Relaxed structures from a DFT study of these cases:
- the reaction C6H9* + H2O → hexyne + OH* at a full inhibitor layer of 3-hexyne (bound by hexyne → C6H9* + ½ H2; 3.4 per nm²) on bare W(110)
- H2O adsorbed on a full inhibitor layer of 3-hexyne (bound by hexyne → C6H9* + ½ H2; 3.4 per nm²) on bare W(110)

They can include metastable forms and reference structures, such as a clean host or a free molecule. Learned potentials proposed many of the starting structures, and made any amorphous part.

A slab (C30H47OW84), relaxed in r2SCAN+rVV10 with the first 42 atoms held:
162
Lattice="12.9382 0 0 -5.9863 11.47 0 0 0 27.5" pbc="T T F"
W 3.862 0.273 6
W 11.586 0.819 6
W 6.373 1.365 6
W 1.159 1.912 6
W 8.883 2.458 6
W 3.669 3.004 6
W -1.545 3.55 6
W 6.179 4.096 6
W 0.965 4.643 6
W 8.69 5.189 6
W 3.476 5.735 6
W -1.738 6.281 6
W 5.986 6.827 6
W 0.772 7.374 6
W 8.497 7.92 6
W 3.283 8.466 6
W -1.931 9.012 6
W 5.793 9.558 6
W 0.579 10.104 6
W -4.635 10.651 6
W 3.09 11.197 6
W 0 0 8.235
W 7.724 0.546 8.235
W 2.51 1.092 8.235
W 10.235 1.639 8.235
W 5.021 2.185 8.235
W -0.193 2.731 8.235
W 7.531 3.277 8.235
W 2.317 3.823 8.235
W 10.042 4.37 8.235
W 4.828 4.916 8.235
W -0.386 5.462 8.235
W 7.338 6.008 8.235
W 2.124 6.554 8.235
W -3.09 7.101 8.235
W 4.635 7.647 8.235
W -0.579 8.193 8.235
W 7.145 8.739 8.235
W 1.931 9.285 8.235
W -3.283 9.832 8.235
W 4.441 10.378 8.235
W -0.772 10.924 8.235
W 8.518 7.918 10.443
W 3.863 0.289 10.476
W 11.556 0.803 10.492
W 6.367 1.364 10.471
W 1.146 1.917 10.476
W 8.882 2.436 10.463
W 3.668 3.006 10.465
W -1.546 3.556 10.475
W 6.172 4.085 10.483
W 0.969 4.652 10.484
W 8.688 5.175 10.465
W 3.474 5.736 10.456
W -1.732 6.294 10.458
W 5.989 6.823 10.481
W 0.776 7.372 10.467
W 3.305 8.47 10.51
W -1.926 9.028 10.485
W 5.81 9.562 10.461
W 0.577 10.1 10.473
W -4.63 10.661 10.452
W 3.068 11.186 10.483
W 2.312 3.847 12.64
W 10.035 4.374 12.601
W 7.355 6.008 12.64
W -3.096 7.075 12.636
W 7.122 8.729 12.617
W -3.299 9.83 12.635
W 0.06 0.04 12.693
W 7.741 0.523 12.667
W 2.509 1.09 12.685
W 10.198 1.675 12.675
W 4.994 2.188 12.726
W -0.221 2.741 12.665
W 7.557 3.282 12.663
W 4.823 4.939 12.662
W -0.417 5.449 12.676
W 2.159 6.575 12.74
W 4.653 7.654 12.686
W -0.583 8.18 12.665
W 1.888 9.264 12.745
W -0.784 10.973 12.727
W 4.462 10.389 12.762
C 5.897 3.5 14.136
C 6.199 10.167 14.123
C 0.604 3.971 14.226
C 6.574 4.747 14.197
C 1.248 5.24 14.152
C -2.368 8.39 14.182
C -1.508 9.514 14.159
C 2.785 10.575 14.22
C 9.416 0.376 14.257
C 5.536 8.911 14.264
O 2.646 1.217 14.846
H 3.58 1.576 14.863
C 6.911 11.125 14.933
C 5.261 2.549 15.031
C 1.794 6.3 14.968
H 3.022 8.654 15.042
C 2.305 9.462 15.009
H 0.168 10.368 15.024
C -0.895 10.513 14.975
H -3.278 6.705 15.145
H 2.052 1.907 15.168
H 1.047 7.038 15.243
H 10.261 2.051 15.292
H 7.484 6.339 15.292
H -4.065 10.285 15.254
H 12.274 0.399 15.416
H 5.947 1.794 15.405
H -0.123 2.338 15.424
C -2.831 7.674 15.439
C 9.835 1.066 15.545
C 6.984 5.384 15.513
C 0.281 3.346 15.582
H 3.516 3.653 15.68
H 3.726 5.67 15.724
H 4.764 7.482 15.662
C 5.425 8.349 15.677
H 8.75 4.165 15.765
H -1.576 4.413 15.843
C -4.934 10.607 15.832
H -0.883 6.917 15.931
H 6.413 7.951 15.924
H -3.647 8.243 15.896
H 10.644 0.496 16.004
H 7.804 1.589 16.089
C 4.363 3.121 16.116
H 6.083 5.65 16.075
C 2.775 6.058 16.087
H 1.217 3.229 16.152
C 1.57 9.506 16.337
C -1.444 11.012 16.282
H -2.521 11.124 16.291
C -0.69 4.153 16.431
C 7.902 4.522 16.361
C -1.718 7.407 16.435
H 0.779 8.756 16.39
H 7.675 9.745 16.424
H 4.135 9.895 16.502
H -4.601 11.373 16.533
H 4.99 0.493 16.57
C 8.724 1.249 16.568
H 2.968 6.991 16.62
H 1.126 10.468 16.578
H 7.37 3.649 16.737
H 4.899 3.841 16.746
H 3.977 2.346 16.783
H -0.226 5.078 16.769
H 2.387 5.347 16.83
C 5.001 9.308 16.788
H -1.355 8.337 16.871
H 8.519 0.312 17.083
H 2.276 9.275 17.143
H 5.798 10 17.052
H -1.179 10.306 17.08
H 8.288 5.085 17.214
H -2.06 6.757 17.243
H 9.013 1.989 17.317
H -1.006 3.583 17.308
H 4.745 8.74 17.687

A slab (C30H47OW84), relaxed in r2SCAN+rVV10 with the first 42 atoms held:
162
Lattice="12.9382 0 0 -5.9863 11.47 0 0 0 27.5" pbc="T T F"
W 3.862 0.273 6
W 11.586 0.819 6
W 6.373 1.365 6
W 1.159 1.912 6
W 8.883 2.458 6
W 3.669 3.004 6
W -1.545 3.55 6
W 6.179 4.096 6
W 0.965 4.643 6
W 8.69 5.189 6
W 3.476 5.735 6
W -1.738 6.281 6
W 5.986 6.827 6
W 0.772 7.374 6
W 8.497 7.92 6
W 3.283 8.466 6
W -1.931 9.012 6
W 5.793 9.558 6
W 0.579 10.104 6
W -4.635 10.651 6
W 3.09 11.197 6
W 0 0 8.235
W 7.724 0.546 8.235
W 2.51 1.092 8.235
W 10.235 1.639 8.235
W 5.021 2.185 8.235
W -0.193 2.731 8.235
W 7.531 3.277 8.235
W 2.317 3.823 8.235
W 10.042 4.37 8.235
W 4.828 4.916 8.235
W -0.386 5.462 8.235
W 7.338 6.008 8.235
W 2.124 6.554 8.235
W -3.09 7.101 8.235
W 4.635 7.647 8.235
W -0.579 8.193 8.235
W 7.145 8.739 8.235
W 1.931 9.285 8.235
W -3.283 9.832 8.235
W 4.441 10.378 8.235
W -0.772 10.924 8.235
W 8.518 7.919 10.446
W 3.863 0.289 10.478
W 11.556 0.802 10.492
W 6.366 1.366 10.469
W 1.147 1.918 10.478
W 8.883 2.437 10.463
W 3.668 3.007 10.465
W -1.546 3.556 10.476
W 6.172 4.085 10.484
W 0.969 4.651 10.485
W 8.689 5.176 10.468
W 3.476 5.735 10.456
W -1.733 6.294 10.457
W 5.99 6.822 10.482
W 0.776 7.37 10.464
W 3.305 8.469 10.507
W -1.928 9.027 10.482
W 5.81 9.562 10.462
W 0.574 10.1 10.47
W -4.63 10.662 10.454
W 3.066 11.185 10.48
W 2.32 3.846 12.644
W 10.035 4.377 12.604
W 7.358 6.009 12.642
W -3.092 7.08 12.643
W 7.122 8.733 12.621
W -3.299 9.828 12.638
W 0.055 0.037 12.698
W 7.734 0.52 12.661
W 2.506 1.091 12.685
W 10.194 1.673 12.67
W 4.995 2.19 12.729
W -0.223 2.739 12.665
W 7.56 3.282 12.663
W 4.829 4.939 12.663
W -0.417 5.455 12.672
W 2.161 6.575 12.735
W 4.653 7.653 12.686
W -0.588 8.187 12.663
W 1.886 9.259 12.737
W -0.793 10.976 12.721
W 4.455 10.387 12.755
C 5.911 3.487 14.147
C 1.25 5.241 14.147
C 6.181 10.165 14.124
C 9.416 0.368 14.246
C 0.604 3.976 14.203
C 6.572 4.743 14.193
C -2.366 8.406 14.198
C -1.456 9.494 14.184
C 2.767 10.576 14.207
C 5.523 8.908 14.268
O 2.626 1.329 14.85
H 3.604 1.539 14.857
C 6.861 11.142 14.94
C 5.26 2.551 15.046
C 1.793 6.302 14.964
H 3.035 8.661 15.035
C 2.299 9.451 14.988
C -0.929 10.524 15.004
H 0.147 10.539 15.016
H -3.258 6.704 15.149
H 7.458 6.396 15.206
H 1.044 7.039 15.236
H 2.503 0.473 15.279
H 10.383 1.96 15.315
H -0.211 2.336 15.313
H -4.154 10.242 15.286
H 12.207 0.408 15.411
H 5.933 1.791 15.437
C 9.819 1.041 15.546
C 0.254 3.308 15.524
C 6.98 5.44 15.478
C -2.831 7.68 15.451
H 3.501 3.65 15.663
H 3.725 5.678 15.717
H 4.783 7.465 15.671
C 5.42 8.349 15.685
H 8.773 4.276 15.801
H 7.883 1.925 15.862
H -1.554 4.446 15.851
H 6.419 7.977 15.933
H -3.668 8.228 15.898
C -4.998 10.642 15.863
H 1.189 3.068 16.042
H 6.076 5.719 16.028
H -0.88 6.952 15.985
H 10.504 0.388 16.089
C 4.364 3.16 16.112
C 2.773 6.06 16.082
H 0.687 8.784 16.296
C 1.531 9.475 16.297
C -1.515 10.956 16.32
C 8.644 1.401 16.439
C -0.663 4.137 16.408
C 7.92 4.655 16.374
H -2.552 10.652 16.448
H 4.555 0.555 16.508
C -1.734 7.428 16.47
H 7.613 9.814 16.503
H -4.662 11.43 16.545
H 2.961 6.991 16.62
H 4.056 9.809 16.552
H 1.15 10.453 16.575
H 4.902 3.912 16.702
H 3.985 2.418 16.817
H 7.407 3.803 16.817
H -0.157 5.038 16.755
H 2.387 5.34 16.817
C 4.972 9.286 16.804
H 8.197 0.508 16.872
H -1.396 8.36 16.921
H 5.724 10.037 17.037
H 2.197 9.159 17.109
H -0.961 10.47 17.132
H 8.296 5.286 17.184
H 8.966 2.05 17.255
H -0.982 3.564 17.282
H -2.083 6.766 17.265
H 4.792 8.706 17.714

A slab (C30H45W84), relaxed in r2SCAN+rVV10 with the first 42 atoms held:
159
Lattice="12.9382 0 0 -5.9863 11.47 0 0 0 27.5" pbc="T T F"
W 3.862 0.273 6
W 11.586 0.819 6
W 6.373 1.365 6
W 1.159 1.912 6
W 8.883 2.458 6
W 3.669 3.004 6
W -1.545 3.55 6
W 6.179 4.096 6
W 0.965 4.643 6
W 8.69 5.189 6
W 3.476 5.735 6
W -1.738 6.281 6
W 5.986 6.827 6
W 0.772 7.374 6
W 8.497 7.92 6
W 3.283 8.466 6
W -1.931 9.012 6
W 5.793 9.558 6
W 0.579 10.104 6
W -4.635 10.651 6
W 3.09 11.197 6
W 0 0 8.235
W 7.724 0.546 8.235
W 2.51 1.092 8.235
W 10.235 1.639 8.235
W 5.021 2.185 8.235
W -0.193 2.731 8.235
W 7.531 3.277 8.235
W 2.317 3.823 8.235
W 10.042 4.37 8.235
W 4.828 4.916 8.235
W -0.386 5.462 8.235
W 7.338 6.008 8.235
W 2.124 6.554 8.235
W -3.09 7.101 8.235
W 4.635 7.647 8.235
W -0.579 8.193 8.235
W 7.145 8.739 8.235
W 1.931 9.285 8.235
W -3.283 9.832 8.235
W 4.441 10.378 8.235
W -0.772 10.924 8.235
W 8.518 7.916 10.443
W -4.638 10.645 10.434
W 3.85 0.292 10.476
W 11.562 0.8 10.496
W 6.364 1.362 10.47
W 1.156 1.917 10.484
W 8.882 2.434 10.461
W 3.672 3.026 10.454
W -1.541 3.554 10.475
W 6.173 4.084 10.483
W 0.973 4.654 10.491
W 8.688 5.171 10.463
W 3.473 5.74 10.464
W -1.734 6.293 10.453
W 5.99 6.823 10.482
W 0.776 7.374 10.473
W 3.303 8.472 10.514
W -1.924 9.026 10.485
W 5.81 9.561 10.463
W 0.577 10.1 10.478
W 3.07 11.185 10.485
W 2.519 1.098 12.616
W 10.038 4.367 12.597
W 7.36 6.003 12.644
W -3.098 7.063 12.629
W 7.125 8.736 12.62
W -3.307 9.84 12.634
W 0.06 0.039 12.703
W 7.735 0.527 12.666
W 10.203 1.679 12.662
W 4.98 2.184 12.732
W -0.204 2.737 12.679
W 7.543 3.278 12.657
W 2.331 3.827 12.676
W 4.84 4.945 12.667
W -0.42 5.446 12.672
W 2.161 6.579 12.741
W 4.657 7.658 12.689
W -0.584 8.18 12.667
W -0.767 10.971 12.742
W 1.881 9.274 12.762
W 4.464 10.385 12.768
C -1.622 9.549 14.095
C 6.229 10.154 14.15
C 5.838 3.537 14.161
C 0.597 3.994 14.221
C 6.635 4.713 14.227
C 1.228 5.267 14.159
C -2.382 8.356 14.175
C 2.832 10.584 14.222
C 9.396 0.418 14.252
C 5.555 8.904 14.26
C -0.916 10.484 14.934
C 6.822 11.211 14.936
C 5.146 2.546 14.955
C 1.779 6.321 14.978
H 2.96 8.676 15.106
C 2.323 9.55 15.073
H 1.049 7.084 15.236
H 0.034 10.075 15.216
H -0.189 2.348 15.349
H 3.378 3.712 15.254
H -3.236 6.752 15.314
H -4.172 10.371 15.308
H 12.082 0.406 15.393
H 5.791 1.807 15.418
H 10.499 1.887 15.372
H 7.522 6.277 15.396
H 8.081 2.51 15.494
C 0.241 3.338 15.548
C 7.254 5.221 15.529
C -2.783 7.736 15.506
C 9.729 1.123 15.561
H 8.216 4.707 15.635
H 4.724 7.433 15.576
C 5.44 8.254 15.632
H 3.539 0.314 15.662
C 3.951 2.948 15.783
H -1.605 4.429 15.828
H 3.678 5.636 15.759
H 6.407 7.778 15.819
C -4.927 10.97 15.822
H 3.278 2.112 15.965
H -0.819 7.004 15.982
H -3.577 8.348 15.951
C -1.633 11.184 16.049
H 1.521 0.451 16.099
H 1.173 3.145 16.093
C 2.737 6.056 16.11
C 8.535 1.816 16.204
H 10.173 0.405 16.259
C -0.715 4.154 16.404
C 1.685 9.775 16.428
H 7.769 1.103 16.507
C -1.619 7.564 16.468
H 1.141 10.712 16.516
H 5.021 0.371 16.61
H 2.953 6.984 16.645
H 4.299 9.844 16.559
H -0.239 5.074 16.746
H 5.467 5.509 16.741
H 1.005 8.961 16.695
H 4.23 3.361 16.761
C 6.45 5.044 16.808
H 2.319 5.354 16.844
H -1.217 8.528 16.777
C 5.111 9.168 16.806
H -5.183 10.453 16.757
H -2.062 10.471 16.766
H 6.311 3.985 17.028
H 8.848 2.38 17.087
H 5.969 9.771 17.095
H 2.463 9.79 17.2
H -1.031 3.586 17.282
H -1.928 7.013 17.359
H 6.982 5.498 17.647
H 4.811 8.574 17.673

A slab (C24H37OW84), relaxed in r2SCAN+rVV10 with the first 42 atoms held:
146
Lattice="12.9382 0 0 -5.9863 11.47 0 0 0 27.5" pbc="T T F"
W 3.862 0.273 6
W 11.586 0.819 6
W 6.373 1.365 6
W 1.159 1.912 6
W 8.883 2.458 6
W 3.669 3.004 6
W -1.545 3.55 6
W 6.179 4.096 6
W 0.965 4.643 6
W 8.69 5.189 6
W 3.476 5.735 6
W -1.738 6.281 6
W 5.986 6.827 6
W 0.772 7.374 6
W 8.497 7.92 6
W 3.283 8.466 6
W -1.931 9.012 6
W 5.793 9.558 6
W 0.579 10.104 6
W -4.635 10.651 6
W 3.09 11.197 6
W 0 0 8.235
W 7.724 0.546 8.235
W 2.51 1.092 8.235
W 10.235 1.639 8.235
W 5.021 2.185 8.235
W -0.193 2.731 8.235
W 7.531 3.277 8.235
W 2.317 3.823 8.235
W 10.042 4.37 8.235
W 4.828 4.916 8.235
W -0.386 5.462 8.235
W 7.338 6.008 8.235
W 2.124 6.554 8.235
W -3.09 7.101 8.235
W 4.635 7.647 8.235
W -0.579 8.193 8.235
W 7.145 8.739 8.235
W 1.931 9.285 8.235
W -3.283 9.832 8.235
W 4.441 10.378 8.235
W -0.772 10.924 8.235
W 3.471 5.724 10.449
W 5.81 9.566 10.445
W 3.868 0.288 10.483
W 11.579 0.807 10.488
W 6.373 1.355 10.48
W 1.161 1.918 10.483
W 8.878 2.439 10.458
W 3.674 3.005 10.45
W -1.548 3.558 10.471
W 6.172 4.083 10.493
W 0.97 4.653 10.482
W 8.683 5.176 10.47
W -1.739 6.299 10.459
W 5.979 6.815 10.474
W 0.776 7.374 10.466
W 8.5 7.927 10.464
W 3.299 8.464 10.491
W -1.926 9.028 10.488
W 0.586 10.096 10.479
W -4.639 10.671 10.461
W 3.079 11.189 10.495
W -0.255 2.76 12.634
W 10.03 4.371 12.598
W 4.655 7.657 12.61
W 7.111 8.75 12.591
W -3.299 9.787 12.641
W 7.732 0.535 12.694
W 2.508 1.113 12.668
W 10.194 1.675 12.658
W 4.968 2.173 12.735
W 7.543 3.28 12.672
W 2.309 3.815 12.659
W 4.823 4.934 12.667
W -0.407 5.457 12.679
W 7.331 6.03 12.666
W 2.161 6.572 12.716
W -3.089 7.059 12.65
W -0.571 8.178 12.673
W 4.521 10.398 12.677
W -0.776 10.961 12.741
W -5.929 11.452 12.689
W 1.913 9.267 12.758
C -1.537 9.506 14.121
C 9.488 0.381 14.233
C 5.83 3.534 14.167
C 0.591 3.99 14.209
C 6.601 4.729 14.241
C 1.304 5.227 14.15
C -2.386 8.37 14.192
C 2.915 10.553 14.173
O 1.328 0.501 14.347
H 1.084 1.258 14.894
C 5.146 2.521 14.95
C 1.885 6.294 14.942
C 2.469 9.499 15.035
C -1.001 10.521 14.979
H 3.168 8.67 15.072
H 3.36 3.655 15.294
H 1.151 7.013 15.301
H 0.009 10.309 15.289
H 10.702 1.688 15.434
H 5.801 1.779 15.4
H -0.282 2.403 15.369
H 3.878 5.627 15.445
H -3.345 6.85 15.365
H 7.169 6.387 15.49
C -2.796 7.788 15.535
C 9.868 0.99 15.579
H 8.396 2.569 15.61
C 0.247 3.353 15.551
H 8.188 4.975 15.628
C 7.141 5.291 15.562
H -2.846 11.389 15.691
C 3.933 2.865 15.78
H 3.276 2.005 15.888
H -1.538 4.511 15.916
C 3.016 6.095 15.92
H -0.876 6.91 15.907
H -3.515 8.473 16
H 1.183 3.108 16.069
C -1.868 11.086 16.068
H 10.245 0.188 16.225
C 8.728 1.748 16.252
H 3.347 7.059 16.313
H 7.867 1.106 16.437
C -0.632 4.207 16.45
C -1.605 7.523 16.44
C 1.839 9.705 16.393
H 1.303 10.647 16.496
H 4.589 0.465 16.561
H -1.112 8.452 16.726
H 1.154 8.895 16.656
H 4.195 3.212 16.788
C 6.422 4.883 16.842
H -0.101 5.106 16.76
H 2.725 5.477 16.781
H -2.043 10.33 16.845
H 5.385 5.214 16.851
H 6.438 3.799 16.966
H 9.053 2.167 17.208
H 2.631 9.71 17.153
H -0.924 3.653 17.344
H -1.904 6.992 17.346
H 6.927 5.331 17.7

A molecule (C6H10), relaxed in r2SCAN+rVV10:
16
C6H10
C 2.111 1.877 0.851
C 0.724 1.934 0.203
C 0.058 0.642 0.183
C -0.467 -0.443 0.192
C -1.119 -1.741 0.157
C -1.71 -2.073 -1.217
H 2.576 2.864 0.846
H 2.759 1.187 0.311
H 2.039 1.534 1.883
H 0.098 2.656 0.738
H -0.4 -2.515 0.444
H -1.91 -1.769 0.913
H -2.193 -3.05 -1.2
H -0.929 -2.086 -1.977
H -2.449 -1.326 -1.507
H 0.812 2.31 -0.821

A slab (C24H37OW84), relaxed in r2SCAN+rVV10 with the first 42 atoms held:
146
Lattice="12.9382 0 0 -5.9863 11.47 0 0 0 27.5" pbc="T T F"
W 3.862 0.273 6
W 11.586 0.819 6
W 6.373 1.366 6
W 1.159 1.912 6
W 8.883 2.458 6
W 3.669 3.004 6
W -1.545 3.55 6
W 6.18 4.096 6
W 0.966 4.643 6
W 8.69 5.189 6
W 3.476 5.735 6
W -1.738 6.281 6
W 5.986 6.827 6
W 0.772 7.374 6
W 8.497 7.92 6
W 3.283 8.466 6
W -1.931 9.012 6
W 5.793 9.558 6
W 0.579 10.104 6
W -4.635 10.651 6
W 3.09 11.197 6
W 0 0 8.235
W 7.724 0.546 8.235
W 2.51 1.092 8.235
W 10.235 1.639 8.235
W 5.021 2.185 8.235
W -0.193 2.731 8.235
W 7.531 3.277 8.235
W 2.317 3.823 8.235
W 10.042 4.37 8.235
W 4.828 4.916 8.235
W -0.386 5.462 8.235
W 7.338 6.008 8.235
W 2.124 6.554 8.235
W -3.09 7.1 8.235
W 4.635 7.647 8.235
W -0.579 8.193 8.235
W 7.145 8.739 8.235
W 1.931 9.285 8.235
W -3.283 9.832 8.235
W 4.442 10.378 8.235
W -0.772 10.924 8.235
W 3.673 3.005 10.449
W 3.472 5.725 10.448
W 5.811 9.564 10.445
W 3.862 0.289 10.488
W 11.576 0.808 10.483
W 6.373 1.354 10.481
W 1.161 1.918 10.487
W 8.877 2.439 10.458
W -1.546 3.557 10.472
W 6.172 4.083 10.491
W 0.968 4.651 10.483
W 8.684 5.175 10.47
W -1.739 6.298 10.458
W 5.98 6.815 10.474
W 0.777 7.374 10.465
W 8.5 7.925 10.463
W 3.299 8.464 10.491
W -1.923 9.028 10.484
W 0.585 10.096 10.48
W -4.64 10.67 10.459
W 3.079 11.189 10.492
W -0.244 2.752 12.646
W 10.029 4.371 12.601
W 4.658 7.657 12.61
W 7.117 8.747 12.598
W -3.288 9.777 12.63
W 7.733 0.537 12.695
W 2.49 1.112 12.68
W 10.192 1.678 12.651
W 4.963 2.172 12.733
W 7.541 3.279 12.672
W 2.313 3.816 12.653
W 4.825 4.935 12.666
W -0.41 5.459 12.675
W 7.333 6.029 12.666
W 2.161 6.576 12.715
W -3.085 7.054 12.652
W -0.574 8.18 12.669
W 4.52 10.394 12.675
W -5.943 11.449 12.674
W 1.91 9.27 12.758
W -0.77 10.959 12.752
C -1.559 9.515 14.12
C 9.498 0.383 14.23
C 5.83 3.53 14.165
C 0.6 3.998 14.191
C 6.597 4.728 14.241
C 1.305 5.235 14.151
C -2.381 8.361 14.195
C 2.919 10.556 14.169
O 1.272 0.553 14.358
H -4.49 11.196 14.807
C 5.141 2.521 14.947
C 1.882 6.301 14.944
C 2.472 9.511 15.041
C -0.968 10.504 14.979
H 3.158 8.671 15.072
H -0.207 2.313 15.246
H 3.378 3.686 15.305
H 1.147 7.02 15.299
H 0.021 10.222 15.297
H 5.793 1.775 15.393
H -3.334 6.836 15.368
H 10.751 1.636 15.454
C 0.237 3.291 15.486
H 3.884 5.658 15.452
H 7.138 6.388 15.498
C -2.78 7.77 15.538
C 9.884 0.977 15.582
H 8.5 2.634 15.611
H 8.183 4.994 15.627
C 7.131 5.291 15.564
H 3.262 0.067 15.696
C 3.929 2.872 15.776
H -1.605 4.371 15.834
H 3.244 2.032 15.861
C 3.01 6.107 15.926
H -0.875 6.856 15.906
H 1.167 3.048 16.012
H -3.494 8.453 16.016
C -1.8 11.106 16.077
H 10.215 0.158 16.231
C 8.765 1.779 16.239
H 3.323 7.071 16.333
H 7.863 1.18 16.374
C -0.704 4.077 16.383
C -1.585 7.496 16.434
C 1.862 9.741 16.404
H 1.33 10.687 16.497
H 4.72 0.424 16.609
H -0.219 4.983 16.748
H -1.069 8.419 16.697
H 1.181 8.936 16.692
H 4.193 3.192 16.793
C 6.423 4.861 16.843
H 2.722 5.474 16.776
H -2.07 10.346 16.822
H 5.38 5.173 16.856
H 6.458 3.777 16.959
H 9.079 2.152 17.217
H -1.004 3.478 17.246
H 2.665 9.756 17.153
H -1.886 6.988 17.353
H 6.921 5.313 17.703
